Relaxed structures from a DFT study of the aqueous equilibrium [Nb(C4H4O6)(OH)3(H2O)] ⇌ [NbO(C4H4O6)(OH)2]⁻ + H2O + H⁺; ligand, in any protonation state: L-tartrate

They can include metastable forms and fragments. Learned potentials proposed many of the starting structures.

A dissolved species (4 C, 9 H, 1 Nb and 10 O atoms, singlet), relaxed in B3LYP-D4 in a continuum of water:
24
pbc="F F F"
Nb -1.909 -0.677 -0.225
O -0.575 -1.708 1.067
C 0.383 -1.062 1.659
O 1.182 -1.555 2.448
C 0.419 0.426 1.271
O -0.659 0.671 0.415
C 1.756 0.787 0.606
O 1.975 -0.005 -0.555
C 1.763 2.272 0.229
O 1.602 3.156 1.045
O 1.959 2.535 -1.055
H 0.325 1.025 2.193
H 2.561 0.635 1.34
O -2.513 -2.453 -0.59
O -3.316 -0.257 0.99
O -0.178 -1.24 -1.656
O -2.53 0.271 -1.758
H 2.832 -0.455 -0.503
H 2.065 1.684 -1.535
H -2.097 -3.298 -0.36
H -3.345 0.555 1.523
H -0.305 -1.045 -2.598
H 0.674 -0.815 -1.391
H -2.068 0.554 -2.563

A dissolved species (4 C, 11 H, 1 Nb and 11 O atoms, singlet), relaxed in B3LYP-D4 in a continuum of water:
27
pbc="F F F"
Nb 1.234 -0.238 -2.107
O 0.587 0.807 -0.38
C 0.738 0.844 0.895
O 1.657 0.305 1.524
C -0.344 1.624 1.644
O -0.246 1.424 3.041
C -1.775 1.224 1.187
O -2.058 1.627 -0.12
C -2.035 -0.274 1.405
O -1.797 -0.732 2.626
O -2.436 -1.017 0.527
H -0.217 2.691 1.386
H -2.47 1.757 1.858
O 2.645 -1.031 -0.546
O 1.75 -1.845 -3.053
O -0.192 -1.855 -1.045
O 2.334 0.951 -2.708
O -0.369 0.296 -3.052
H -1.345 1.305 -0.703
H -1.186 -0.213 -2.924
H 0.655 1.104 3.235
H -1.016 -1.576 -0.598
H 2.552 -1.865 -3.598
H -1.34 -0.039 3.166
H 2.642 -1.997 -0.442
H 2.455 -0.641 0.351
H -0.422 -2.637 -1.57

A dissolved species (4 C, 9 H, 1 Nb and 10 O atoms, singlet), relaxed in B3LYP-D4 in a continuum of water:
24
pbc="F F F"
Nb -1.874 -0.646 -0.089
O -0.423 -1.713 1.04
C 0.573 -1.078 1.581
O 1.446 -1.594 2.268
C 0.548 0.43 1.271
O -0.605 0.692 0.524
C 1.815 0.856 0.517
O 1.958 0.119 -0.69
C 1.75 2.355 0.204
O 1.641 3.201 1.069
O 1.822 2.674 -1.08
H 0.52 0.977 2.229
H 2.682 0.698 1.176
O -2.475 -2.418 -0.488
O -3.172 -0.268 1.253
O -0.25 -1.136 -1.674
O -2.623 0.344 -1.536
H 2.829 -0.306 -0.726
H 1.909 1.848 -1.604
H -2.055 -3.263 -0.268
H -3.943 -0.831 1.435
H -0.458 -0.908 -2.593
H 0.609 -0.697 -1.46
H -2.224 0.664 -2.36

A dissolved species (4 C, 9 H, 1 Nb and 10 O atoms, singlet), relaxed in B3LYP-D4 in a continuum of water:
24
pbc="F F F"
Nb -1.442 -0.673 -1.313
O -0.951 -1.879 0.367
C -0.465 -1.332 1.44
O -0.21 -1.926 2.481
C -0.241 0.183 1.277
O -0.727 0.553 0.019
C 1.249 0.529 1.429
O 1.997 -0.294 0.559
C 1.482 2.01 1.13
O 2.185 2.416 0.228
O 0.833 2.796 1.983
H -0.799 0.702 2.074
H 1.532 0.353 2.48
O -1.21 0.446 -2.838
O -3.281 -0.325 -0.955
O 0.793 -1.138 -1.701
O -1.738 -2.378 -2.122
H 2.948 -0.151 0.684
H -1.49 -3.257 -1.794
H -0.413 0.81 -3.254
H -3.592 0.428 -0.425
H 0.999 3.735 1.768
H 1.377 -0.797 -0.978
H 1.163 -0.811 -2.537

A dissolved species (4 C, 9 H, 1 Nb and 10 O atoms, singlet), relaxed in B3LYP-D4 in a continuum of water:
24
pbc="F F F"
Nb -1.215 -0.839 1.333
O 0.508 0.237 1.95
C 0.873 1.291 1.288
O 1.845 1.991 1.553
C -0.057 1.598 0.096
O -1.105 0.671 0.097
C 0.736 1.547 -1.219
O 1.366 0.281 -1.378
C -0.204 1.816 -2.398
O -0.299 0.84 -3.289
O -0.829 2.852 -2.515
H -0.442 2.625 0.217
H 1.484 2.354 -1.207
O -0.383 -2.372 2.656
O -2.352 -0.36 2.555
O 0.556 -1.882 0.099
O -2.332 -1.982 0.245
H 2.296 0.397 -1.625
H 0.285 0.102 -3.008
H -0.477 -2.27 3.618
H 0.517 -2.7 2.485
H 0.929 -1.192 -0.501
H 0.32 -2.634 -0.466
H -2.021 -2.371 -0.588

A dissolved species (4 C, 9 H, 1 Nb and 10 O atoms, singlet), relaxed in B3LYP-D4 in a continuum of water:
24
pbc="F F F"
Nb -1.236 -0.758 1.337
O 0.498 0.285 1.973
C 0.904 1.319 1.3
O 1.888 1.997 1.574
C 0.007 1.629 0.084
O -1.061 0.725 0.076
C 0.825 1.544 -1.213
O 1.428 0.263 -1.345
C -0.087 1.82 -2.414
O -0.184 0.835 -3.296
O -0.686 2.866 -2.556
H -0.358 2.666 0.185
H 1.589 2.335 -1.196
O -0.456 -2.257 2.731
O -2.395 -0.229 2.517
O 0.547 -1.852 0.163
O -2.348 -1.904 0.248
H 2.366 0.355 -1.574
H 0.38 0.089 -2.996
H 0.197 -2.914 2.435
H -1.053 -2.692 3.363
H 0.949 -1.182 -0.441
H 0.31 -2.61 -0.393
H -2.022 -2.329 -0.562

A dissolved species (4 C, 9 H, 1 Nb and 10 O atoms, singlet), relaxed in B3LYP-D4 in a continuum of water:
24
pbc="F F F"
Nb -1.164 -0.786 1.3
O 0.633 0.185 1.85
C 1.003 1.257 1.214
O 2.004 1.915 1.469
C 0.034 1.638 0.075
O -1.044 0.744 0.093
C 0.75 1.617 -1.282
O 1.373 0.386 -1.586
C -0.226 2.018 -2.398
O -0.264 1.188 -3.431
O -0.9 3.028 -2.366
H -0.311 2.67 0.258
H 1.528 2.399 -1.266
O -0.376 -2.354 2.615
O -2.262 -0.277 2.541
O 0.537 -1.858 -0.073
O -2.311 -1.892 0.209
H 0.917 -0.37 -1.157
H 0.37 0.457 -3.254
H -0.469 -2.243 3.577
H 0.505 -2.735 2.454
H 1.404 -2.019 0.335
H 0.309 -2.676 -0.545
H -2.042 -2.29 -0.634

A dissolved species (4 C, 9 H, 1 Nb and 10 O atoms, singlet), relaxed in B3LYP-D4 in a continuum of water:
24
pbc="F F F"
Nb -2.148 -0.506 0.575
O -1.027 -0.318 -1.648
C 0.177 -0.523 -1.556
O 1.012 -0.489 -2.568
C 0.795 -0.861 -0.204
O -0.204 -0.897 0.757
C 1.894 0.153 0.169
O 1.358 1.465 0.27
C 2.52 -0.254 1.508
O 3.017 -1.346 1.691
O 2.494 0.67 2.456
H 1.284 -1.848 -0.313
H 2.696 0.116 -0.583
O -2.694 -0.572 2.225
O -2.647 -2.296 -0.023
O -3.58 0.46 -0.343
O -1.316 1.602 0.71
H 1.804 2.066 -0.346
H -3.466 0.768 -1.256
H -0.345 1.688 0.541
H -2.458 -2.552 -0.939
H 0.545 -0.278 -3.401
H -1.763 2.279 0.178
H 2.051 1.472 2.101

A dissolved species (4 C, 11 H, 1 Nb and 11 O atoms, singlet), relaxed in B3LYP-D4 in a continuum of water:
27
pbc="F F F"
Nb -0.812 -0.336 -1.571
O 0.501 3.291 0.09
C 0.345 2.131 -0.282
O -0.663 1.712 -0.983
C 1.348 1.015 0.033
O 0.895 -0.181 -0.521
C 1.553 0.879 1.549
O 0.322 0.581 2.196
C 2.568 -0.234 1.826
O 2.121 -1.248 2.552
O 3.709 -0.202 1.409
H 2.319 1.313 -0.405
H 1.981 1.817 1.935
O -2.193 -1.764 -1.59
O -2.757 0.765 -1.996
O -0.351 -0.106 -3.223
O 0.352 -2.333 -1.629
O -1.76 -0.343 0.657
H 0.182 1.176 2.949
H 1.184 -1.071 2.789
H -2.32 -2.224 -2.434
H -3.54 0.282 -1.683
H -2.795 1.654 -1.603
H 1.152 -2.247 -1.081
H -0.16 -3.072 -1.26
H -2.087 -1.205 0.959
H -1.093 -0.05 1.319

A dissolved species (4 C, 11 H, 1 Nb and 11 O atoms, singlet), relaxed in B3LYP-D4 in a continuum of water:
27
pbc="F F F"
Nb -0.739 -0.43 -1.638
O 0.489 3.282 -0.071
C 0.356 2.107 -0.408
O -0.625 1.651 -1.119
C 1.365 1.017 -0.029
O 0.938 -0.203 -0.55
C 1.53 0.939 1.496
O 0.283 0.643 2.115
C 2.554 -0.146 1.841
O 2.1 -1.153 2.574
O 3.709 -0.101 1.467
H 2.343 1.311 -0.453
H 1.93 1.897 1.86
O -2.094 -1.869 -1.873
O -2.704 0.641 -2.017
O -0.25 -0.205 -3.285
O 0.43 -2.393 -1.504
O -1.627 -0.574 0.575
H 0.121 1.245 2.857
H 1.151 -0.993 2.77
H -2.375 -2.326 -1.065
H -3.483 0.1 -1.808
H -2.805 1.496 -1.564
H 1.116 -2.343 -0.816
H -0.106 -3.183 -1.326
H -2.544 -0.311 0.746
H -1.063 -0.096 1.226

A dissolved species with 12 outer waters (4 C, 33 H, 1 Nb and 22 O atoms, singlet), relaxed in B3LYP-D4 in a continuum of water:
60
pbc="F F F"
Nb -0.723 1.8 0.317
O 0.557 0.559 1.5
C 1.764 0.934 1.754
O 2.585 0.256 2.377
C 2.08 2.339 1.214
O 0.934 2.822 0.574
C 3.294 2.337 0.269
O 3.072 1.588 -0.909
C 3.653 3.773 -0.127
O 3.826 4.665 0.679
O 3.778 3.974 -1.431
H 2.336 2.972 2.082
H 4.159 1.943 0.827
O -1.729 0.168 0.212
O -1.721 2.551 1.73
O 0.547 0.688 -1.288
O -1.393 2.761 -1.156
H 3.544 0.705 -0.859
H 3.594 3.115 -1.878
H -1.528 -0.678 0.702
H -2.516 2.086 2.138
H 0.14 0.518 -2.176
H 1.44 1.096 -1.39
H -1.148 2.855 -2.122
O -3.965 -1.35 2.116
H -3.042 -1.673 2.03
H -4.344 -1.469 1.213
O -0.126 -3.91 -0.151
H 0.442 -3.178 -0.493
H -0.403 -4.427 -0.922
O 1.749 -4.446 1.849
H 1.555 -5.23 2.384
H 1.062 -4.438 1.145
O 1.539 -1.754 -0.411
H 1.492 -1.694 0.556
H 1.106 -0.923 -0.719
O -0.838 0.141 -3.542
H -0.589 -0.577 -4.142
H -1.694 -0.123 -3.12
O -0.815 2.874 -3.744
H 0.084 3.198 -3.911
H -0.766 1.897 -3.864
O -1.315 -2.088 1.607
H -0.519 -2.009 2.191
H -1.085 -2.803 0.976
O -3.781 1.282 2.802
H -4.622 1.69 2.545
H -3.856 0.331 2.519
O 1.003 -2.078 3.13
H 1.607 -1.347 2.882
H 1.378 -2.893 2.724
O -4.984 -1.704 -0.464
H -4.35 -1.292 -1.095
H -4.998 -2.644 -0.701
O -3.111 -0.311 -2.045
H -2.616 -0.097 -1.21
H -3.626 0.487 -2.24
O 4.114 -0.826 -0.728
H 4.524 -1.153 -1.543
H 3.244 -1.292 -0.664

A dissolved species with 12 outer waters (4 C, 33 H, 1 Nb and 22 O atoms, singlet), relaxed in B3LYP-D4 in a continuum of water:
60
pbc="F F F"
Nb -1.416 -0.098 0.551
O -0.048 -1.175 1.815
C 0.904 -0.533 2.421
O 1.729 -1.035 3.181
C 0.913 0.967 2.088
O -0.199 1.233 1.286
C 2.226 1.352 1.384
O 2.468 0.564 0.237
C 2.182 2.825 0.966
O 1.91 3.736 1.72
O 2.479 3.033 -0.311
H 0.85 1.532 3.034
H 3.051 1.249 2.109
O -1.896 -1.877 -0.044
O -2.861 0.17 1.674
O 0.341 -0.474 -0.964
O -2.073 0.969 -0.922
H 3.238 -0.076 0.377
H 2.653 2.151 -0.718
H -1.244 -2.565 -0.275
H -3.854 -0.068 1.504
H 0.188 -0.02 -1.828
H 1.185 -0.094 -0.595
H -1.62 0.996 -1.807
O -4.462 -2.858 0.139
H -3.527 -2.561 0.025
H -4.761 -3.101 -0.75
O 3.146 -3.516 0.387
H 2.288 -3.43 -0.084
H 2.894 -3.669 1.329
O -1.417 3.711 -0.499
H -1.704 2.774 -0.539
H -0.722 3.718 0.177
O -0.233 -4.001 1.789
H 0.046 -4.053 0.856
H -0.28 -3.032 1.929
O -0.468 1.019 -3.086
H -0.281 1.999 -3.147
H -0.744 0.728 -3.968
O -0.198 3.676 -3.004
H 0.688 4.095 -2.909
H -0.621 3.782 -2.119
O 2.261 -3.787 3.01
H 1.378 -4.069 2.678
H 2.124 -2.826 3.165
O 4.386 -1.142 0.576
H 3.953 -2.035 0.462
H 5.06 -1.087 -0.118
O -5.264 -0.392 1.035
H -5.26 0.184 0.23
H -5.118 -1.307 0.688
O -4.829 1.29 -1.098
H -5.112 0.984 -1.973
H -3.848 1.193 -1.099
O 2.256 4.92 -2.493
H 2.458 4.408 -1.688
H 2.989 4.729 -3.098
O 0.621 -3.22 -0.883
H 0.608 -2.247 -1.046
H 0.581 -3.633 -1.758

A dissolved species with 12 outer waters (4 C, 33 H, 1 Nb and 22 O atoms, singlet), relaxed in B3LYP-D4 in a continuum of water:
60
pbc="F F F"
Nb -1.356 -0.023 1.294
O 0.117 1.186 2.265
C 0.626 2.188 1.633
O 1.412 3.004 2.122
C 0.174 2.29 0.167
O -0.791 1.303 -0.068
C 1.407 2.146 -0.747
O 2.058 0.905 -0.591
C 1.02 2.322 -2.213
O 1.428 1.363 -3.022
O 0.392 3.285 -2.621
H -0.247 3.298 0.01
H 2.09 2.98 -0.51
O -0.96 -1.193 3.016
O -2.829 0.65 1.92
O 0.726 -1.125 0.58
O -2.096 -1.393 0.153
H 2.899 1.004 -0.042
H 1.912 0.701 -2.475
H -0.04 -1.547 3.158
H -1.656 -1.877 3.312
H 1.256 -0.426 0.117
H 0.521 -1.81 -0.104
H -1.521 -1.978 -0.41
O 3.632 0.065 3.334
H 2.935 -0.624 3.264
H 3.217 0.807 3.834
O 1.623 -1.869 2.983
H 1.476 -1.721 2.014
H 1.895 -2.794 3.078
O -0.29 -2.763 -1.29
H -0.302 -2.32 -2.178
H -0.291 -3.738 -1.435
O -3.394 4.907 -4.741
H -2.915 5.578 -5.251
H -2.752 4.167 -4.64
O 2.418 2.235 4.559
H 3.056 2.905 4.848
H 2.031 2.59 3.722
O -4.128 -2.811 1.318
H -3.434 -2.321 0.812
H -4.221 -3.662 0.864
O -2.03 0.667 -2.525
H -1.963 1.412 -3.16
H -1.597 0.98 -1.701
O -2.819 -2.854 3.692
H -2.491 -3.746 3.886
H -3.341 -2.938 2.85
O -1.657 2.757 -4.396
H -0.836 3.025 -3.926
H -1.357 2.381 -5.238
O 4.174 1.131 0.914
H 3.986 0.709 1.798
H 4.951 0.668 0.565
O -0.473 -1.3 -3.562
H -1.034 -0.563 -3.199
H 0.367 -0.876 -3.794
O -0.302 -5.49 -1.684
H 0.426 -5.94 -1.226
H -1.103 -5.91 -1.333

A dissolved species with 12 outer waters (4 C, 33 H, 1 Nb and 22 O atoms, singlet), relaxed in B3LYP-D4 in a continuum of water:
60
pbc="F F F"
Nb -0.727 0.643 0.661
O 1.029 1.594 1.382
C 1.475 2.652 0.786
O 2.506 3.247 1.099
C 0.592 3.106 -0.388
O -0.494 2.226 -0.484
C 1.409 3.148 -1.691
O 1.92 1.884 -2.053
C 0.539 3.674 -2.838
O 0.518 2.904 -3.917
O -0.079 4.718 -2.782
H 0.245 4.131 -0.172
H 2.224 3.878 -1.556
O 0.078 -0.855 1.923
O -1.965 1.155 1.785
O 1.036 -0.309 -0.781
O -1.804 -0.461 -0.495
H 2.904 1.796 -1.844
H 1.092 2.125 -3.732
H 1.037 -1.095 1.809
H -0.489 -1.699 2.049
H 1.339 0.44 -1.354
H 0.664 -1.008 -1.368
H -1.421 -1.054 -1.188
O -4.449 1.951 0.641
H -4.664 1.062 0.288
H -3.632 1.783 1.156
O 4.419 1.348 -1.515
H 4.34 0.411 -1.81
H 4.481 1.286 -0.53
O -1.508 -2.854 2.153
H -2.346 -2.334 2.287
H -1.387 -3.415 2.959
O -3.611 -1.158 2.473
H -3.08 -0.337 2.423
H -4.083 -1.16 1.611
O -0.889 -4.165 -0.188
H -1.181 -3.714 0.641
H -1.61 -4.771 -0.415
O -4.48 -0.748 -0.145
H -4.913 -1.287 -0.824
H -3.522 -0.703 -0.393
O 4.406 1.117 1.256
H 3.801 1.872 1.407
H 3.832 0.323 1.333
O -1.152 -4.425 4.367
H -0.438 -4.101 4.939
H -0.884 -5.328 4.134
O -0.425 -2.229 -2.007
H -0.559 -2.519 -2.922
H -0.591 -3.015 -1.42
O 2.656 -1.129 1.227
H 3.067 -2.001 1.121
H 2.254 -0.909 0.352
O -2.975 3.182 -1.441
H -2.08 2.894 -1.169
H -3.56 2.785 -0.759
O 3.822 -1.258 -2.305
H 2.957 -1.331 -1.868
H 4.356 -1.965 -1.909

A dissolved species (4 C, 6 H, 1 Nb and 9 O atoms, charge -1, singlet), relaxed in B3LYP-D4 in a continuum of water:
20
pbc="F F F"
Nb 0.278 0.484 1.896
O 0.298 1.829 0.231
C -0.193 1.591 -0.942
O -0.112 2.356 -1.901
C -0.861 0.219 -1.087
O -1.364 -0.114 0.205
C 0.146 -0.858 -1.555
O 0.376 -0.726 -2.936
C 1.474 -0.865 -0.776
O 1.434 -0.612 0.484
O 2.504 -1.151 -1.392
H -1.676 0.276 -1.822
H -0.33 -1.834 -1.331
O -1.15 1.576 2.638
O -0.239 -1.222 2.674
O 1.609 1.058 2.845
H 1.31 -0.963 -3.085
H 0.271 -1.587 3.414
H -1.744 -1.01 0.211
H -2.031 1.553 2.231

A dissolved species (4 C, 8 H, 1 Nb and 10 O atoms, charge -1, singlet), relaxed in B3LYP-D4 in a continuum of water:
23
pbc="F F F"
Nb 0.371 -0.464 2.156
O -1.325 0.56 1.458
C -1.867 0.549 0.28
O -2.908 1.135 -0.003
C -1.111 -0.245 -0.794
O -0.045 -0.938 -0.146
C -0.584 0.68 -1.896
O 0.292 1.666 -1.36
C 0.154 -0.108 -3.01
O -0.458 -1.056 -3.553
O 1.316 0.302 -3.274
H -1.815 -0.96 -1.242
H -1.457 1.168 -2.361
O 2.081 -1.272 1.733
O -0.649 -2.06 2.539
O 1.234 1.4 1.151
O 0.573 0.254 3.716
H 1.088 1.597 -1.936
H 0.139 -1.794 -0.561
H 2.204 1.432 1.143
H 2.837 -1.145 2.328
H 0.941 1.537 0.207
H -1.011 -2.236 3.422

A dissolved species (4 C, 6 H, 1 Nb and 9 O atoms, charge -1, singlet), relaxed in B3LYP-D4 in a continuum of water:
20
pbc="F F F"
Nb 0.182 0.511 -1.569
O 1.384 0.608 0.402
C 1.069 -0.306 1.247
O 1.534 -0.426 2.389
C -0.009 -1.277 0.719
O 0.003 -1.242 -0.684
C -1.433 -0.875 1.18
O -1.582 -1.049 2.569
C -1.85 0.546 0.762
O -1.455 0.99 -0.394
O -2.575 1.192 1.516
H 0.195 -2.293 1.092
H -2.118 -1.547 0.626
O -0.481 0.192 -3.15
O 0.673 2.391 -1.672
O 2.187 -0.122 -2.258
H -2.193 -0.355 2.877
H 1.048 2.866 -0.914
H 2.918 -0.013 -1.625
H 2.504 0.209 -3.115

A dissolved species (4 C, 6 H, 1 Nb and 9 O atoms, charge -1, singlet), relaxed in B3LYP-D4 in a continuum of water:
20
pbc="F F F"
Nb 1.527 1.392 0.814
O -2.141 -0.433 1.767
C -0.972 -0.123 1.508
O -0.463 1.053 1.637
C 0.001 -1.14 0.892
O 1.279 -0.595 0.887
C -0.467 -1.478 -0.547
O -1.661 -2.228 -0.582
C -0.587 -0.224 -1.42
O 0.125 0.762 -1.294
O -1.514 -0.262 -2.357
H -0.039 -2.08 1.468
H 0.325 -2.089 -1.01
O 2.961 1.286 -0.516
O 0.769 3.137 0.346
O 2.451 1.768 2.243
H -2.288 -1.85 0.063
H -2.029 -1.093 -2.269
H 2.745 1.008 -1.419
H -0.023 3.188 -0.211

A dissolved species (4 C, 6 H, 1 Nb and 9 O atoms, charge -1, singlet), relaxed in B3LYP-D4 in a continuum of water:
20
pbc="F F F"
Nb -0.311 1.929 -1.124
O -0.662 1.825 0.984
C -0.294 0.781 1.659
O -0.46 0.633 2.868
C 0.392 -0.282 0.786
O 0.494 0.207 -0.516
C -0.431 -1.589 0.809
O -1.753 -1.383 0.381
C 0.267 -2.654 -0.034
O 1.427 -3.035 0.498
O -0.177 -3.1 -1.072
H 1.387 -0.486 1.22
H -0.468 -1.956 1.846
O -0.419 3.849 -0.763
O 0.913 2.008 -2.641
O -1.837 1.529 -1.865
H -1.744 -0.957 -0.493
H 1.857 -3.698 -0.076
H -0.049 4.246 0.04
H 1.866 2.134 -2.507

A dissolved species (4 C, 8 H, 1 Nb and 10 O atoms, charge -1, singlet), relaxed in B3LYP-D4 in a continuum of water:
23
pbc="F F F"
Nb 0.945 1.511 0.276
O -0.158 0.556 1.919
C -0.406 -0.704 1.847
O -1.021 -1.363 2.69
C 0.139 -1.356 0.56
O 0.937 -0.421 -0.106
C -1.022 -1.83 -0.33
O -1.954 -0.818 -0.648
C -0.468 -2.477 -1.607
O 0.354 -3.373 -1.603
O -0.97 -1.999 -2.737
H 0.731 -2.243 0.842
H -1.556 -2.632 0.207
O -0.802 1.625 -0.69
O 2.444 1.656 1.474
O 2.002 1.959 -1.278
O 0.27 3.216 1.038
H 0.782 3.599 1.766
H -1.408 2.363 -0.53
H 2.624 2.115 2.307
H -1.627 -1.305 -2.499
H -1.53 0.082 -0.708
H 1.695 1.839 -2.19

A dissolved species (4 C, 6 H, 1 Nb and 9 O atoms, charge -1, singlet), relaxed in B3LYP-D4 in a continuum of water:
20
pbc="F F F"
Nb 0.892 1.19 0.498
O 0.021 0.962 -1.493
C -1.106 0.328 -1.573
O -1.717 0.092 -2.615
C -1.601 -0.149 -0.195
O -0.957 0.648 0.764
C -1.221 -1.622 0.082
O -1.98 -2.496 -0.72
C 0.286 -1.901 -0.073
O 0.625 -3.014 -0.494
O 1.112 -0.978 0.269
H -2.695 -0.046 -0.127
H -1.443 -1.786 1.155
O 2.461 1.3 -0.643
O 0.562 3.049 0.697
O 1.686 0.881 2.212
H -1.391 -3.238 -0.953
H 3.302 1.407 -0.166
H 1.168 3.795 0.56
H 1.994 1.577 2.814

A dissolved species with 12 outer waters (4 C, 30 H, 1 Nb and 21 O atoms, charge -1, singlet), relaxed in B3LYP-D4 in a continuum of water:
56
pbc="F F F"
Nb 0.627 0.182 0.518
O 1.101 1.375 -1.213
C 0.796 1.055 -2.421
O 1.125 1.718 -3.414
C 0.003 -0.252 -2.558
O -0.72 -0.377 -1.349
C 0.916 -1.493 -2.737
O 1.362 -1.615 -4.067
C 2.098 -1.535 -1.76
O 1.905 -1.13 -0.559
O 3.176 -1.985 -2.171
H -0.671 -0.192 -3.424
H 0.282 -2.359 -2.468
O -0.833 1.416 0.939
O -0.074 -1.398 1.368
O 1.808 0.811 1.636
H 2.294 -1.9 -4.03
H -0.158 -1.439 2.365
H -1.375 -1.162 -1.333
H -1.619 1.481 0.335
O 5.169 -2.235 -0.227
H 5.913 -2.659 -0.678
H 4.477 -2.143 -0.921
O -0.41 3.663 2.403
H -1.173 4.243 2.261
H -0.583 2.868 1.838
O -0.114 2.777 4.966
H -0.281 3.122 4.051
H -0.978 2.469 5.279
O -2.479 0.298 2.909
H -1.853 0.77 2.311
H -2.965 0.997 3.374
O -0.57 -3.785 0.185
H -0.331 -2.957 0.676
H -0.855 -4.412 0.865
O 0.702 0.47 -5.899
H 0.906 -0.388 -5.479
H 0.787 1.074 -5.132
O -0.473 -1.308 4.012
H -1.26 -0.747 3.833
H 0.237 -0.66 4.251
O 2.841 3.865 -2.942
H 2.231 3.111 -3.112
H 3.13 4.149 -3.822
O -3.877 -0.788 0.773
H -3.453 -0.477 1.609
H -4.801 -0.975 0.996
O -2.443 -2.265 -1.11
H -1.891 -2.942 -0.649
H -2.992 -1.851 -0.404
O 1.486 0.58 4.426
H 0.942 1.372 4.654
H 1.687 0.691 3.472
O -2.969 1.358 -0.769
H -3.433 0.634 -0.29
H -2.365 0.882 -1.366

A dissolved species with 12 outer waters (4 C, 30 H, 1 Nb and 21 O atoms, charge -1, singlet), relaxed in B3LYP-D4 in a continuum of water:
56
pbc="F F F"
Nb 0.729 0.141 -0.244
O 1.625 1.359 -1.732
C 1.547 1.162 -3.014
O 2.042 1.9 -3.86
C 0.819 -0.132 -3.384
O -0.157 -0.339 -2.377
C 1.813 -1.328 -3.428
O 2.616 -1.248 -4.579
C 2.671 -1.43 -2.161
O 2.064 -1.287 -1.033
O 3.88 -1.651 -2.264
H 0.354 -0.037 -4.375
H 1.191 -2.241 -3.45
O -0.719 1.454 -0.043
O -0.337 -1.33 0.424
O 1.782 0.654 1.064
H 3.53 -1.443 -4.301
H -0.484 -1.372 1.42
H -0.711 -1.176 -2.573
H -1.599 1.164 -0.361
O -1.618 1.441 2.661
H -1.226 1.524 1.765
H -0.967 1.848 3.279
O -0.173 4.107 0.33
H -0.454 3.177 0.151
H -0.928 4.516 0.779
O -0.783 -1.211 3.037
H -1.213 -0.327 2.969
H 0.109 -0.982 3.39
O 1.683 -0.131 3.768
H 1.309 0.704 4.123
H 1.846 0.086 2.825
O 1.823 3.275 2.077
H 1.933 2.37 1.713
H 1.138 3.673 1.489
O -0.425 -3.786 -0.756
H -0.382 -2.933 -0.258
H -1.021 -4.351 -0.243
O 0.456 2.377 4.228
H 0.98 2.828 3.512
H 0.424 2.994 4.975
O -1.504 -2.469 -2.904
H -1.192 -3.063 -2.178
H -2.459 -2.3 -2.716
O 4.569 0.06 0.314
H 4.436 -0.541 -0.44
H 3.662 0.281 0.6
O -4.097 0.395 2.109
H -4.272 -0.367 2.683
H -3.271 0.796 2.464
O -4.094 -1.789 -2.27
H -3.789 -1.247 -1.497
H -4.603 -2.519 -1.884
O -2.961 -0.312 -0.308
H -3.423 -0.113 0.542
H -2.171 -0.83 -0.053

A dissolved species with 12 outer waters (4 C, 30 H, 1 Nb and 21 O atoms, charge -1, singlet), relaxed in B3LYP-D4 in a continuum of water:
56
pbc="F F F"
Nb 0.203 1.447 1.384
O -2.012 -0.597 4.256
C -1.15 -0.165 3.484
O -1.041 1.063 3.102
C -0.125 -1.107 2.829
O 0.8 -0.339 2.128
C -0.853 -2.11 1.898
O -1.652 -3.016 2.629
C -1.632 -1.379 0.79
O -1.437 -0.191 0.544
O -2.505 -2.041 0.077
H 0.361 -1.706 3.617
H -0.08 -2.7 1.379
O 0.944 1.012 -0.375
O -1.196 2.683 0.853
O 1.442 2.54 1.976
H -2.201 -2.512 3.258
H -2.625 -3.031 0.3
H 0.701 0.203 -0.897
H -2.136 2.427 0.658
O -3.689 0.126 -1.698
H -2.875 0.32 -2.229
H -3.448 -0.664 -1.182
O -3.772 2.094 0.22
H -4.241 1.712 0.977
H -3.763 1.376 -0.463
O 2.998 -1.514 1.007
H 3.348 -0.785 0.449
H 2.216 -1.11 1.457
O 2.714 0.522 -3.279
H 3.35 0.237 -3.952
H 3.24 0.653 -2.458
O 0.656 -1.035 -2.122
H 0.994 -1.852 -1.678
H 1.414 -0.657 -2.62
O 3.607 0.739 -0.629
H 3.982 1.465 -0.082
H 2.631 0.877 -0.521
O 0.611 2.489 -2.64
H 0.731 2.059 -1.758
H 1.331 2.093 -3.165
O -1.403 0.526 -3.17
H -0.808 -0.181 -2.838
H -0.857 1.333 -3.045
O -2.803 -4.545 0.652
H -2.506 -4.401 1.574
H -3.737 -4.802 0.716
O 4.095 2.789 1.218
H 3.154 2.755 1.515
H 4.204 3.675 0.841
O 1.632 -3.146 -0.691
H 2.191 -2.606 -0.071
H 2.255 -3.707 -1.176
O -0.476 4.629 -1.015
H -0.047 4.086 -1.702
H -0.735 3.971 -0.33

A dissolved species with 12 outer waters (4 C, 30 H, 1 Nb and 21 O atoms, charge -1, singlet), relaxed in B3LYP-D4 in a continuum of water:
56
pbc="F F F"
Nb -0.148 1.188 0.326
O -2.967 -1.248 2.164
C -1.938 -0.735 1.708
O -1.688 0.528 1.674
C -0.85 -1.6 1.053
O 0.228 -0.781 0.711
C -1.416 -2.317 -0.19
O -2.485 -3.179 0.147
C -1.836 -1.316 -1.28
O -1.668 -0.102 -1.154
O -2.388 -1.787 -2.36
H -0.546 -2.381 1.769
H -0.613 -2.935 -0.623
O 0.949 1.188 -1.281
O -1.458 2.538 -0.153
O 0.928 2.038 1.437
H -3.025 -2.754 0.844
H -2.388 -2.811 -2.472
H 0.837 0.523 -2.012
H -1.122 3.475 -0.229
O -4.143 1.97 0.025
H -3.185 2.194 -0.049
H -4.156 1.188 0.595
O -2.344 -4.279 -2.92
H -3.178 -4.54 -3.339
H -2.229 -4.895 -2.15
O -0.336 4.983 -0.448
H 0.329 4.645 -1.094
H 0.156 5.026 0.405
O 0.745 0.909 4.129
H 0.693 1.449 3.318
H 1.211 0.108 3.81
O 3.64 0.492 -0.824
H 3.773 0.745 0.116
H 2.748 0.849 -1.025
O 1.51 3.759 -2.132
H 1.326 2.819 -1.895
H 1.312 3.824 -3.078
O -2.064 -5.754 -0.644
H -1.153 -6.03 -0.458
H -2.187 -4.915 -0.146
O 2.206 -1.935 -0.883
H 1.488 -1.613 -0.292
H 2.864 -1.206 -0.84
O 1.006 4.727 1.985
H 1.931 5.017 1.959
H 1.042 3.751 1.85
O 0.906 -0.861 -3.064
H 1.535 -0.733 -3.789
H 1.404 -1.378 -2.381
O 3.528 1.222 1.867
H 4.068 1.847 2.373
H 2.638 1.638 1.781
O 2.176 -1.117 2.696
H 2.821 -0.41 2.487
H 1.511 -1.031 1.977
